Relaxed structures from a DFT study of Ga on Te's site in free-standing monolayer 2H-MoTe2

They can include metastable forms and reference structures, such as a clean host or a free molecule. Learned potentials proposed many of the starting structures, and made any amorphous part.

A slab (GaMo36Te71, charge +2, net moment 1 μB), relaxed in r2SCAN+rVV10:
108
Lattice="21.2375 0 0 -10.6187 18.3922 0 0 0 20" pbc="T T F"
Te 3.704 1.806 8.058
Te 7.223 1.936 8.074
Te 1.637 5.32 8.074
Te 3.509 8.321 8.079
Te -8.819 17.326 8.138
Te -5.205 17.278 8.14
Te 10.666 2.034 8.206
Te 14.187 2.053 8.203
Te 17.748 2.08 8.211
Te 5.107 4.987 8.228
Te 8.785 5.072 8.178
Te 12.362 5.106 8.192
Te 15.909 5.106 8.246
Te -1.826 5.168 8.158
Te 7.018 8.127 8.183
Te 10.575 8.145 8.204
Te -3.579 8.208 8.197
Te 14.124 8.165 8.192
Te -0.042 8.293 8.165
Te -5.33 11.231 8.188
Te 8.833 11.213 8.185
Te 12.366 11.216 8.202
Te -1.785 11.278 8.184
Te 1.768 11.316 8.186
Te 5.32 11.268 8.211
Te -7.079 14.272 8.189
Te -3.521 14.281 8.198
Te 0.042 14.324 8.193
Te 3.584 14.347 8.196
Te 7.11 14.321 8.215
Te 10.618 14.298 8.244
Te -1.689 17.327 8.177
Te 1.834 17.38 8.2
Te 8.898 17.396 8.19
Te 5.411 17.429 8.301
Te 0.315 2.209 8.838
Mo 3.015 3.752 9.825
Mo 5.488 2.757 9.925
Mo 3.352 6.405 9.932
Mo 14.174 0.044 10.023
Mo 8.833 3.023 9.974
Mo 15.942 3.03 10.03
Mo 12.417 3.078 10.002
Mo 6.978 6.06 9.953
Mo 10.558 6.086 9.985
Mo 14.106 6.139 10.004
Mo -3.544 6.185 10.009
Mo -0.148 6.266 9.961
Mo 5.258 9.182 9.975
Mo 8.788 9.168 9.985
Mo 12.359 9.173 9.994
Mo 15.885 9.206 9.995
Mo -1.803 9.251 9.989
Mo 1.775 9.263 9.972
Mo -3.558 12.25 9.993
Mo 10.59 12.222 10.003
Mo -0.01 12.293 9.991
Mo 3.544 12.309 9.995
Mo 7.111 12.263 10.002
Mo 14.152 12.25 9.994
Mo -8.798 15.335 10.004
Mo -5.308 15.308 9.984
Mo -1.737 15.312 9.989
Mo 1.815 15.345 10.003
Mo 5.351 15.318 10.022
Mo 8.855 15.376 10.028
Mo -7.003 18.168 9.952
Mo -3.47 18.347 9.966
Mo 0.045 18.371 9.993
Mo 17.871 0.087 10.076
Mo 19.258 3.27 10.097
Mo 10.677 18.088 10.082
Ga -0.444 1.78 11.424
Te 5.078 4.966 11.606
Te 3.547 1.872 11.701
Te 1.62 5.135 11.696
Te 7.164 1.949 11.837
Te 10.635 2.039 11.773
Te 14.154 2.06 11.834
Te 8.754 5.072 11.764
Te 12.342 5.113 11.802
Te 15.9 5.131 11.783
Te 7.004 8.099 11.759
Te 10.566 8.14 11.773
Te -3.573 8.228 11.798
Te 14.122 8.174 11.804
Te -0.017 8.272 11.781
Te 3.494 8.266 11.841
Te -5.327 11.235 11.801
Te 5.311 11.241 11.77
Te 8.83 11.193 11.808
Te 12.372 11.211 11.793
Te -1.781 11.273 11.798
Te 1.766 11.293 11.785
Te -7.058 14.273 11.8
Te -3.525 14.29 11.78
Te 0.03 14.318 11.795
Te 3.566 14.325 11.818
Te 7.103 14.291 11.82
Te 10.636 14.281 11.779
Te -5.214 17.311 11.794
Te -1.713 17.338 11.789
Te 1.805 17.376 11.813
Te 5.37 17.404 11.783
Te 17.665 2.096 11.933
Te -1.801 5.24 11.881
Te -8.753 17.33 11.885
Te 8.878 17.316 11.942

A slab (GaMo36Te71, charge +2, net moment 3 μB), relaxed in r2SCAN+rVV10:
108
Lattice="21.2375 0 0 -10.6187 18.3922 0 0 0 20" pbc="T T F"
Te 3.681 1.817 8.067
Te 7.2 1.942 8.09
Te 1.644 5.343 8.071
Te 3.512 8.327 8.089
Te 10.651 2.034 8.225
Te 14.183 2.051 8.214
Te 17.746 2.081 8.217
Te 8.777 5.071 8.195
Te 12.357 5.104 8.207
Te 15.913 5.106 8.248
Te -1.819 5.165 8.159
Te 7.012 8.13 8.198
Te 10.575 8.148 8.22
Te -3.574 8.206 8.207
Te 14.126 8.163 8.201
Te -0.034 8.297 8.183
Te -5.321 11.232 8.206
Te 8.829 11.214 8.204
Te 12.364 11.217 8.201
Te -1.779 11.278 8.193
Te 1.77 11.32 8.196
Te 5.319 11.271 8.223
Te -7.068 14.258 8.204
Te -3.508 14.277 8.192
Te 0.041 14.327 8.208
Te 3.582 14.348 8.212
Te 7.098 14.32 8.212
Te -8.824 17.3 8.157
Te -5.218 17.279 8.188
Te -1.698 17.327 8.194
Te 1.831 17.384 8.212
Te 8.905 17.393 8.218
Te 5.105 4.989 8.253
Te 10.611 14.292 8.25
Te 5.411 17.427 8.3
Te 0.348 2.244 8.866
Mo 2.993 3.769 9.838
Mo 5.464 2.752 9.949
Mo 3.349 6.419 9.949
Mo 14.181 0.036 10.033
Mo 8.813 3.023 9.993
Mo 15.935 3.039 10.036
Mo 12.412 3.076 10.015
Mo 6.98 6.071 9.973
Mo 10.553 6.087 10
Mo 14.111 6.136 10.014
Mo -3.539 6.179 10.014
Mo -0.142 6.26 9.969
Mo 5.252 9.187 9.992
Mo 8.782 9.163 10
Mo 12.366 9.183 10.005
Mo 15.886 9.199 10.005
Mo -1.801 9.255 10
Mo 1.788 9.274 9.985
Mo 10.599 12.213 10.012
Mo 14.141 12.224 10.005
Mo -3.54 12.262 10.005
Mo -0.008 12.294 10.004
Mo 3.542 12.305 10.008
Mo 7.101 12.276 10.014
Mo -8.801 15.305 10.013
Mo -5.273 15.262 9.999
Mo -1.744 15.303 10.004
Mo 5.354 15.324 10.032
Mo 8.827 15.344 10.035
Mo 1.812 15.351 10.016
Mo -7.04 18.21 9.968
Mo -3.455 18.368 9.985
Mo 0.039 18.367 10.008
Mo 17.85 0.089 10.081
Mo 19.269 3.266 10.095
Mo 10.696 18.118 10.094
Ga -0.42 1.8 11.449
Te 5.075 4.972 11.621
Te 3.507 1.889 11.726
Te 1.619 5.157 11.723
Te 10.626 2.038 11.785
Te 14.156 2.058 11.841
Te 8.75 5.073 11.784
Te 12.342 5.112 11.812
Te 15.907 5.13 11.794
Te 7 8.107 11.78
Te 10.569 8.145 11.783
Te -3.57 8.221 11.806
Te 14.125 8.171 11.814
Te -0.012 8.271 11.785
Te -5.32 11.233 11.804
Te 5.311 11.247 11.786
Te 8.828 11.198 11.813
Te 12.37 11.213 11.814
Te -1.776 11.272 11.813
Te 1.767 11.297 11.802
Te -7.053 14.255 11.807
Te -3.513 14.283 11.814
Te 0.03 14.321 11.808
Te 3.567 14.329 11.825
Te 7.092 14.293 11.842
Te 10.629 14.276 11.79
Te -5.23 17.31 11.78
Te -1.719 17.336 11.805
Te 1.807 17.38 11.826
Te 5.373 17.405 11.799
Te 7.145 1.953 11.864
Te 17.672 2.098 11.933
Te -1.796 5.23 11.886
Te 3.494 8.274 11.864
Te -8.757 17.288 11.887
Te 8.884 17.32 11.93

A slab (GaMo36Te71, charge +2, net moment 1 μB), relaxed in r2SCAN+rVV10:
108
Lattice="21.2375 0 0 -10.6187 18.3922 0 0 0 20" pbc="T T F"
Te 3.59 2.023 8.119
Te 17.631 2.044 8.149
Te -1.804 5.165 8.148
Te -8.807 17.335 8.119
Te 10.616 2.04 8.241
Te 14.134 2.045 8.227
Te 7.092 2.05 8.232
Te 1.789 5.075 8.234
Te 8.846 5.113 8.238
Te 12.372 5.116 8.236
Te 15.909 5.119 8.232
Te -3.555 8.193 8.227
Te 0.008 8.156 8.25
Te 3.546 8.163 8.24
Te 10.611 8.177 8.248
Te 14.143 8.183 8.236
Te -5.309 11.242 8.241
Te -1.764 11.234 8.232
Te 1.78 11.228 8.25
Te 12.382 11.237 8.238
Te -7.079 14.287 8.232
Te -3.527 14.296 8.223
Te 0.013 14.296 8.244
Te 3.554 14.299 8.25
Te 7.091 14.302 8.24
Te -1.757 17.361 8.223
Te 1.777 17.366 8.232
Te 8.887 17.367 8.234
Te -0.015 2.05 8.289
Te 5.31 5.095 8.256
Te 7.076 8.173 8.259
Te 5.319 11.233 8.259
Te 8.847 11.24 8.259
Te 10.63 14.309 8.257
Te -5.304 17.366 8.255
Te 5.329 17.371 8.251
Mo 3.456 0.046 9.994
Mo 7.109 0.013 10.024
Mo 14.157 0.006 10.03
Mo 17.73 0.065 10.015
Mo 1.926 2.95 9.979
Mo 5.274 3.015 10.03
Mo 8.848 3.074 10.037
Mo 12.381 3.074 10.034
Mo 15.919 3.054 10.014
Mo 19.303 3.16 9.959
Mo -3.535 6.142 10.014
Mo -0.042 6.07 10.015
Mo 3.538 6.125 10.04
Mo 7.085 6.12 10.048
Mo 10.607 6.131 10.044
Mo 14.142 6.139 10.031
Mo -1.777 9.191 10.029
Mo 1.788 9.176 10.043
Mo 12.381 9.203 10.044
Mo 15.916 9.196 10.034
Mo -0.001 12.247 10.038
Mo -3.528 12.264 10.033
Mo 3.549 12.254 10.05
Mo 10.629 12.258 10.048
Mo 14.149 12.255 10.038
Mo -5.306 15.292 10.024
Mo -1.769 15.325 10.03
Mo 1.781 15.332 10.039
Mo 5.334 15.318 10.044
Mo 8.851 15.328 10.041
Mo -8.823 15.381 10.031
Mo -10.441 18.311 9.98
Mo 0.002 18.379 10.032
Mo 5.297 9.184 10.056
Mo 8.852 9.193 10.054
Mo 7.083 12.275 10.057
Ga -0.137 2.121 11.274
Te 7.082 2.038 11.828
Te 10.619 2.037 11.828
Te 14.155 2.048 11.826
Te 17.685 2.067 11.841
Te 1.749 5.016 11.781
Te -1.797 5.107 11.841
Te 5.304 5.081 11.827
Te 8.849 5.104 11.85
Te 12.384 5.111 11.837
Te 15.922 5.112 11.806
Te -0.004 8.135 11.809
Te -3.547 8.173 11.826
Te 7.076 8.166 11.848
Te 10.619 8.172 11.848
Te 14.153 8.175 11.837
Te -5.305 11.241 11.829
Te -1.769 11.227 11.835
Te 1.77 11.226 11.839
Te 8.853 11.243 11.849
Te -7.074 14.303 11.828
Te -3.532 14.303 11.834
Te 0.005 14.301 11.827
Te 3.55 14.308 11.839
Te 10.639 14.321 11.827
Te -5.327 17.379 11.771
Te -1.765 17.363 11.833
Te 1.779 17.373 11.836
Te 5.341 17.391 11.809
Te 8.918 17.431 11.782
Te 3.538 1.99 11.88
Te 3.532 8.149 11.858
Te 5.313 11.236 11.851
Te 12.392 11.24 11.85
Te 7.095 14.321 11.859
Te -8.804 17.395 11.881

A slab (GaMo36Te71, net moment 1 μB), relaxed in r2SCAN+rVV10:
108
Lattice="21.2375 0 0 -10.6187 18.3922 0 0 0 20" pbc="T T F"
Te -1.789 5.178 8.148
Te 3.564 2.034 8.185
Te 7.086 2.043 8.232
Te 14.149 2.047 8.232
Te 17.673 2.058 8.191
Te 1.774 5.142 8.177
Te 8.842 5.107 8.242
Te 12.383 5.109 8.239
Te -3.55 8.196 8.226
Te 3.543 8.183 8.231
Te 7.074 8.169 8.242
Te 14.152 8.176 8.235
Te -5.307 11.242 8.245
Te 1.776 11.248 8.235
Te 8.846 11.234 8.24
Te 12.387 11.234 8.236
Te -1.765 11.251 8.229
Te -7.066 14.285 8.227
Te -3.53 14.305 8.23
Te 0.009 14.311 8.248
Te 3.548 14.312 8.239
Te 7.077 14.294 8.233
Te -8.801 17.318 8.152
Te 8.844 17.338 8.188
Te -1.762 17.373 8.236
Te 1.779 17.375 8.239
Te -0.011 2.037 8.319
Te 10.618 2.045 8.254
Te 5.292 5.099 8.267
Te 15.929 5.114 8.256
Te 0.001 8.182 8.252
Te 10.612 8.17 8.25
Te 5.31 11.239 8.254
Te 10.622 14.302 8.256
Te -5.305 17.369 8.255
Te 5.333 17.384 8.267
Mo 7.098 0.012 10.033
Mo 14.154 0.019 10.037
Mo 17.764 0.036 10.025
Mo 5.302 3.019 10.032
Mo 15.926 3.041 10.028
Mo 1.858 3.131 9.968
Mo 8.836 3.067 10.041
Mo 12.397 3.071 10.04
Mo 19.36 3.209 9.975
Mo -0.027 6.089 10.008
Mo 3.494 6.148 10.031
Mo 7.08 6.132 10.04
Mo 10.613 6.12 10.039
Mo 14.144 6.14 10.034
Mo -3.508 6.158 10.021
Mo -1.788 9.215 10.026
Mo 1.79 9.209 10.032
Mo 5.306 9.185 10.041
Mo 8.837 9.196 10.04
Mo 12.392 9.197 10.036
Mo 15.923 9.192 10.032
Mo 10.619 12.243 10.035
Mo -3.526 12.27 10.032
Mo 0.004 12.257 10.033
Mo 3.534 12.273 10.038
Mo 7.088 12.265 10.041
Mo 14.152 12.259 10.033
Mo -8.812 15.337 10.022
Mo -5.304 15.303 10.028
Mo -1.773 15.333 10.033
Mo 1.786 15.337 10.037
Mo 5.323 15.314 10.037
Mo 8.826 15.336 10.028
Mo 10.678 18.221 9.976
Mo -7.131 18.388 10.012
Mo 0.006 18.383 10.038
Ga -0.108 1.971 11.247
Te 3.494 2.028 11.819
Te 7.073 2.039 11.841
Te 10.619 2.043 11.826
Te 14.164 2.049 11.841
Te 17.732 2.073 11.828
Te 1.731 5.087 11.824
Te 5.284 5.095 11.805
Te 8.842 5.107 11.838
Te 12.388 5.111 11.836
Te 15.938 5.114 11.8
Te -3.541 8.186 11.829
Te -0.003 8.164 11.791
Te 3.532 8.174 11.84
Te 7.074 8.169 11.839
Te 10.615 8.172 11.826
Te 14.156 8.175 11.834
Te -5.305 11.242 11.82
Te -1.766 11.245 11.831
Te 1.771 11.244 11.833
Te 5.308 11.24 11.826
Te 8.85 11.237 11.837
Te 12.389 11.236 11.834
Te -7.071 14.298 11.83
Te -3.534 14.307 11.832
Te 0.005 14.309 11.82
Te 3.548 14.313 11.836
Te 7.086 14.307 11.841
Te 10.627 14.309 11.801
Te -5.322 17.374 11.794
Te -1.767 17.37 11.834
Te 1.781 17.375 11.836
Te 5.343 17.39 11.8
Te 8.887 17.381 11.832
Te -1.766 5.131 11.852
Te -8.834 17.36 11.852

A slab (GaMo36Te71, charge +1), relaxed in r2SCAN+rVV10:
108
Lattice="21.2375 0 0 -10.6187 18.3922 0 0 0 20" pbc="T T F"
Te -1.779 5.163 8.125
Te 1.78 5.161 8.124
Te 3.518 2.078 8.233
Te 7.074 2.055 8.237
Te 14.164 2.054 8.238
Te 17.72 2.078 8.233
Te 8.847 5.107 8.246
Te 12.391 5.107 8.246
Te -3.552 8.184 8.227
Te 3.553 8.183 8.227
Te 7.085 8.17 8.232
Te 10.619 8.165 8.242
Te 14.153 8.17 8.233
Te -5.308 11.237 8.239
Te 5.309 11.238 8.239
Te 8.848 11.225 8.229
Te 12.389 11.225 8.229
Te -1.771 11.254 8.22
Te 1.772 11.254 8.221
Te -7.07 14.283 8.223
Te -3.54 14.314 8.228
Te 0.001 14.319 8.241
Te 3.541 14.314 8.229
Te 7.07 14.284 8.224
Te 10.618 14.284 8.235
Te -8.814 17.312 8.151
Te 8.816 17.314 8.152
Te -1.775 17.385 8.24
Te 1.776 17.385 8.241
Te 0 2.023 8.296
Te 10.619 2.052 8.254
Te 5.3 5.113 8.253
Te 15.939 5.113 8.256
Te 0 8.179 8.252
Te -5.323 17.385 8.251
Te 5.325 17.386 8.255
Mo 3.467 0 10.015
Mo 7.074 0.023 10.036
Mo 10.619 0.002 10.04
Mo 14.163 0.023 10.038
Mo 17.774 0.002 10.017
Mo 5.302 3.062 10.036
Mo 8.836 3.068 10.046
Mo 12.403 3.069 10.046
Mo 15.937 3.059 10.037
Mo -1.751 3.254 9.982
Mo 1.749 3.254 9.983
Mo 0.001 6.039 9.993
Mo -3.484 6.133 10.027
Mo 3.486 6.13 10.027
Mo 7.077 6.14 10.039
Mo 10.619 6.126 10.042
Mo 14.16 6.14 10.039
Mo -1.795 9.215 10.019
Mo 1.795 9.214 10.019
Mo 5.317 9.187 10.03
Mo 8.847 9.191 10.034
Mo 12.391 9.191 10.034
Mo 15.921 9.187 10.03
Mo 10.618 12.238 10.026
Mo -3.533 12.272 10.026
Mo 0 12.259 10.024
Mo 3.533 12.272 10.027
Mo 7.087 12.254 10.029
Mo 14.152 12.254 10.029
Mo -8.833 15.324 10.013
Mo -5.317 15.317 10.025
Mo -1.78 15.337 10.031
Mo 1.781 15.338 10.032
Mo 5.318 15.316 10.027
Mo 8.832 15.325 10.014
Mo 10.62 18.193 9.96
Ga -0.001 1.878 11.271
Te 10.619 2.047 11.834
Te 3.453 2.074 11.783
Te 7.062 2.05 11.846
Te 14.176 2.05 11.848
Te 17.786 2.075 11.786
Te 5.29 5.117 11.818
Te 8.844 5.111 11.839
Te 12.394 5.111 11.839
Te 15.949 5.118 11.817
Te -3.538 8.183 11.823
Te 0 8.157 11.769
Te 3.539 8.182 11.822
Te 7.08 8.176 11.837
Te 10.619 8.172 11.832
Te 14.158 8.176 11.838
Te -5.307 11.241 11.818
Te -1.768 11.248 11.825
Te 1.769 11.248 11.825
Te 5.307 11.241 11.819
Te 8.849 11.233 11.831
Te 12.388 11.233 11.83
Te -7.081 14.297 11.824
Te -3.545 14.313 11.827
Te 0 14.31 11.817
Te 3.545 14.312 11.829
Te 7.082 14.297 11.825
Te 10.619 14.294 11.799
Te -8.86 17.345 11.841
Te 8.862 17.346 11.842
Te -5.341 17.385 11.801
Te -1.779 17.378 11.831
Te 1.778 17.377 11.833
Te 5.342 17.385 11.802
Te -1.729 5.141 11.875
Te 1.729 5.139 11.875

A slab (GaMo36Te71, charge +1), relaxed in r2SCAN+rVV10:
108
Lattice="21.2375 0 0 -10.6187 18.3922 0 0 0 20" pbc="T T F"
Te -1.782 5.161 8.125
Te 1.778 5.158 8.127
Te 8.814 17.31 8.149
Te 3.519 2.075 8.234
Te 7.074 2.052 8.243
Te 14.16 2.053 8.24
Te 17.716 2.077 8.231
Te -3.554 8.183 8.231
Te 3.551 8.181 8.231
Te 7.084 8.168 8.238
Te 14.151 8.169 8.239
Te -5.309 11.235 8.247
Te 5.306 11.234 8.244
Te 8.847 11.222 8.233
Te 12.389 11.222 8.235
Te -1.773 11.253 8.226
Te 1.769 11.252 8.225
Te -7.07 14.28 8.227
Te -3.541 14.312 8.235
Te -0.002 14.316 8.248
Te 3.538 14.312 8.231
Te 7.069 14.28 8.224
Te 10.619 14.28 8.236
Te -8.814 17.31 8.152
Te -1.776 17.383 8.247
Te 1.772 17.383 8.245
Te -0.002 2.022 8.291
Te 10.617 2.051 8.262
Te 5.299 5.111 8.26
Te 8.846 5.106 8.254
Te 12.389 5.106 8.254
Te 15.936 5.113 8.259
Te -0.002 8.179 8.257
Te 10.618 8.163 8.25
Te -5.322 17.382 8.257
Te 5.32 17.383 8.253
Mo 3.466 -0.002 10.017
Mo 7.073 0.021 10.043
Mo 10.618 -0.001 10.047
Mo 14.161 0.022 10.04
Mo 17.771 -0.002 10.013
Mo 5.3 3.058 10.041
Mo 15.935 3.058 10.038
Mo 1.747 3.248 9.982
Mo -1.751 3.251 9.98
Mo -0.002 6.035 9.994
Mo -3.485 6.13 10.029
Mo 3.482 6.129 10.03
Mo 7.076 6.139 10.045
Mo 10.617 6.124 10.05
Mo 14.158 6.139 10.045
Mo -1.798 9.213 10.025
Mo 1.795 9.212 10.024
Mo 5.315 9.183 10.035
Mo 8.844 9.19 10.04
Mo 12.39 9.19 10.042
Mo 15.919 9.184 10.037
Mo 10.617 12.235 10.029
Mo -3.533 12.27 10.034
Mo -0.001 12.256 10.03
Mo 3.531 12.27 10.031
Mo 7.085 12.252 10.032
Mo 14.15 12.253 10.035
Mo -8.834 15.323 10.015
Mo -5.319 15.314 10.031
Mo -1.782 15.336 10.038
Mo 1.78 15.336 10.036
Mo 5.317 15.314 10.027
Mo 8.832 15.323 10.012
Mo 10.617 18.194 9.957
Mo 8.833 3.067 10.053
Mo 12.402 3.067 10.052
Ga -0.004 1.875 11.273
Te 10.618 2.045 11.84
Te 3.449 2.071 11.786
Te 17.785 2.071 11.783
Te 5.286 5.115 11.822
Te 8.841 5.11 11.846
Te 12.394 5.109 11.846
Te 15.949 5.114 11.82
Te -3.539 8.179 11.828
Te -0.001 8.153 11.771
Te 3.536 8.179 11.827
Te 7.078 8.175 11.844
Te 10.617 8.171 11.838
Te 14.157 8.175 11.845
Te -5.308 11.239 11.825
Te -1.769 11.246 11.832
Te 1.768 11.245 11.83
Te 5.305 11.239 11.821
Te 8.847 11.233 11.835
Te 12.386 11.233 11.837
Te -7.084 14.297 11.828
Te -3.547 14.311 11.835
Te 0 14.308 11.822
Te 3.546 14.311 11.831
Te 7.081 14.297 11.825
Te 10.617 14.293 11.8
Te -8.864 17.345 11.839
Te 8.86 17.345 11.838
Te -5.344 17.383 11.805
Te -1.78 17.376 11.839
Te 1.779 17.376 11.837
Te 5.342 17.383 11.8
Te 7.058 2.048 11.853
Te 14.177 2.048 11.851
Te -1.729 5.135 11.875
Te 1.725 5.134 11.875

A slab (GaMo36Te71, charge +1, net moment 2 μB), relaxed in r2SCAN+rVV10:
108
Lattice="21.2375 0 0 -10.6187 18.3922 0 0 0 20" pbc="T T F"
Te 3.583 2.046 8.162
Te 7.095 2.049 8.23
Te 10.62 2.046 8.246
Te 14.145 2.049 8.23
Te 17.658 2.046 8.162
Te -1.791 5.144 8.163
Te 1.794 5.145 8.162
Te 5.316 5.112 8.246
Te 8.856 5.113 8.239
Te 12.385 5.113 8.239
Te 15.924 5.112 8.246
Te -3.55 8.185 8.23
Te 3.553 8.185 8.23
Te 7.086 8.177 8.239
Te 10.62 8.175 8.244
Te 14.154 8.177 8.239
Te -5.31 11.239 8.246
Te -1.769 11.241 8.233
Te 1.772 11.241 8.233
Te 5.312 11.239 8.246
Te 8.851 11.234 8.239
Te 12.389 11.234 8.239
Te -7.075 14.29 8.23
Te -3.538 14.304 8.233
Te 0.001 14.305 8.244
Te 3.54 14.304 8.233
Te 7.078 14.29 8.229
Te 10.62 14.3 8.247
Te -8.829 17.334 8.162
Te 8.831 17.333 8.162
Te -1.767 17.371 8.233
Te 1.77 17.371 8.233
Te 0.002 2.044 8.29
Te 0.002 8.168 8.251
Te -5.315 17.374 8.252
Te 5.317 17.374 8.251
Mo 3.482 0.035 10.006
Mo 7.091 0.015 10.029
Mo 14.15 0.014 10.029
Mo 17.757 0.034 10.006
Mo 5.306 3.044 10.022
Mo 15.935 3.045 10.022
Mo 1.884 3.131 9.962
Mo 8.847 3.073 10.038
Mo 12.393 3.073 10.038
Mo 19.358 3.129 9.962
Mo -3.518 6.137 10.023
Mo 0.002 6.065 10.006
Mo 3.52 6.138 10.023
Mo 7.09 6.136 10.035
Mo 10.62 6.132 10.04
Mo 14.151 6.136 10.036
Mo -1.786 9.198 10.029
Mo 1.789 9.198 10.029
Mo 5.316 9.191 10.038
Mo 8.851 9.196 10.04
Mo 12.389 9.196 10.04
Mo 15.925 9.191 10.038
Mo -3.533 12.265 10.035
Mo 0.001 12.253 10.033
Mo 3.535 12.265 10.034
Mo 7.088 12.261 10.038
Mo 10.62 12.251 10.036
Mo 14.152 12.261 10.038
Mo -8.832 15.342 10.022
Mo -5.316 15.311 10.029
Mo -1.777 15.332 10.033
Mo 1.779 15.332 10.033
Mo 5.318 15.311 10.029
Mo 8.834 15.342 10.022
Mo 10.619 18.263 9.961
Mo 0.001 18.386 10.034
Ga 0.003 2.044 11.27
Te 3.522 2.047 11.826
Te 7.078 2.047 11.831
Te 10.62 2.043 11.828
Te 14.163 2.047 11.831
Te 17.718 2.046 11.826
Te -1.761 5.092 11.826
Te 1.764 5.092 11.826
Te 5.306 5.106 11.809
Te 8.851 5.111 11.838
Te 12.389 5.111 11.838
Te 15.934 5.106 11.81
Te 0.002 8.145 11.792
Te -3.539 8.171 11.831
Te 3.542 8.171 11.831
Te 7.082 8.174 11.838
Te 10.62 8.175 11.837
Te 14.158 8.174 11.838
Te -5.307 11.241 11.828
Te -1.768 11.236 11.832
Te 1.77 11.236 11.832
Te 5.31 11.241 11.828
Te 8.852 11.239 11.838
Te 12.388 11.239 11.838
Te -7.082 14.307 11.831
Te -3.541 14.308 11.832
Te 0.001 14.306 11.822
Te 3.544 14.308 11.832
Te 7.084 14.306 11.831
Te 10.62 14.311 11.809
Te -8.86 17.386 11.826
Te -5.334 17.386 11.791
Te -1.773 17.372 11.832
Te 1.775 17.372 11.832
Te 5.337 17.385 11.792
Te 8.862 17.386 11.826

A slab (GaMo36Te71, charge +1), relaxed in HSE06:
108
Lattice="21.0747 0 0 -10.5374 18.2512 0 0 0 20" pbc="T T F"
Te -1.761 5.114 8.132
Te 1.762 5.114 8.131
Te 7.019 2.039 8.249
Te 14.055 2.038 8.249
Te 3.486 2.065 8.243
Te 17.589 2.065 8.244
Te -3.524 8.117 8.234
Te 3.524 8.118 8.233
Te 7.03 8.104 8.242
Te 14.045 8.104 8.243
Te 8.779 11.134 8.236
Te 12.296 11.134 8.236
Te -1.758 11.168 8.228
Te 1.758 11.168 8.227
Te -7.011 14.169 8.226
Te -3.511 14.204 8.236
Te 3.511 14.204 8.236
Te 7.011 14.169 8.225
Te 10.537 14.171 8.246
Te -8.745 17.174 8.151
Te 8.746 17.174 8.151
Te 0 2.001 8.292
Te 10.537 2.037 8.275
Te 5.258 5.073 8.269
Te 8.779 5.067 8.262
Te 12.297 5.067 8.262
Te 15.817 5.072 8.27
Te 0 8.119 8.259
Te 10.538 8.099 8.26
Te -5.265 11.147 8.251
Te 5.265 11.147 8.251
Te 0 14.21 8.256
Te -5.285 17.253 8.267
Te -1.762 17.252 8.253
Te 1.761 17.252 8.253
Te 5.285 17.253 8.267
Mo 3.428 0.004 10.015
Mo 7.02 0.025 10.042
Mo 14.053 0.024 10.042
Mo 17.646 0.003 10.015
Mo 5.257 3.035 10.04
Mo 15.817 3.033 10.041
Mo -1.716 3.227 9.982
Mo 1.717 3.228 9.982
Mo 0.001 5.991 9.991
Mo -3.449 6.084 10.028
Mo 3.45 6.084 10.028
Mo 7.023 6.095 10.045
Mo 14.053 6.094 10.046
Mo -1.784 9.144 10.019
Mo 1.784 9.144 10.019
Mo 5.274 9.108 10.033
Mo 8.773 9.12 10.039
Mo 12.302 9.12 10.039
Mo 15.801 9.108 10.033
Mo 10.537 12.136 10.024
Mo -3.502 12.178 10.028
Mo 0 12.16 10.026
Mo 3.502 12.178 10.028
Mo 7.033 12.159 10.028
Mo 14.042 12.159 10.029
Mo -8.754 15.205 10.009
Mo -5.277 15.193 10.026
Mo -1.771 15.221 10.036
Mo 1.77 15.221 10.036
Mo 5.277 15.193 10.026
Mo 8.754 15.206 10.009
Mo 10.538 18.047 9.954
Mo 0 18.249 10.048
Mo 8.762 3.046 10.055
Mo 12.312 3.045 10.055
Mo 10.538 6.074 10.051
Ga 0.003 1.833 11.315
Te 7.002 2.033 11.847
Te 10.537 2.03 11.832
Te 14.072 2.032 11.848
Te 3.419 2.058 11.777
Te 17.656 2.058 11.777
Te 5.244 5.078 11.812
Te 8.773 5.072 11.841
Te 12.302 5.072 11.841
Te 15.832 5.077 11.812
Te -3.508 8.117 11.819
Te 0 8.095 11.758
Te 3.508 8.117 11.818
Te 7.023 8.114 11.837
Te 10.538 8.11 11.827
Te 14.052 8.114 11.837
Te 8.781 11.147 11.825
Te 12.294 11.147 11.826
Te -5.265 11.152 11.809
Te -1.755 11.16 11.82
Te 1.755 11.16 11.82
Te 5.265 11.152 11.808
Te -7.026 14.184 11.818
Te -3.52 14.201 11.825
Te 0 14.199 11.809
Te 3.519 14.201 11.824
Te 7.026 14.184 11.818
Te 10.537 14.184 11.78
Te -8.794 17.202 11.832
Te -5.308 17.25 11.79
Te -1.768 17.243 11.832
Te 1.767 17.243 11.832
Te 5.307 17.25 11.789
Te 8.794 17.202 11.832
Te -1.707 5.099 11.868
Te 1.708 5.1 11.869
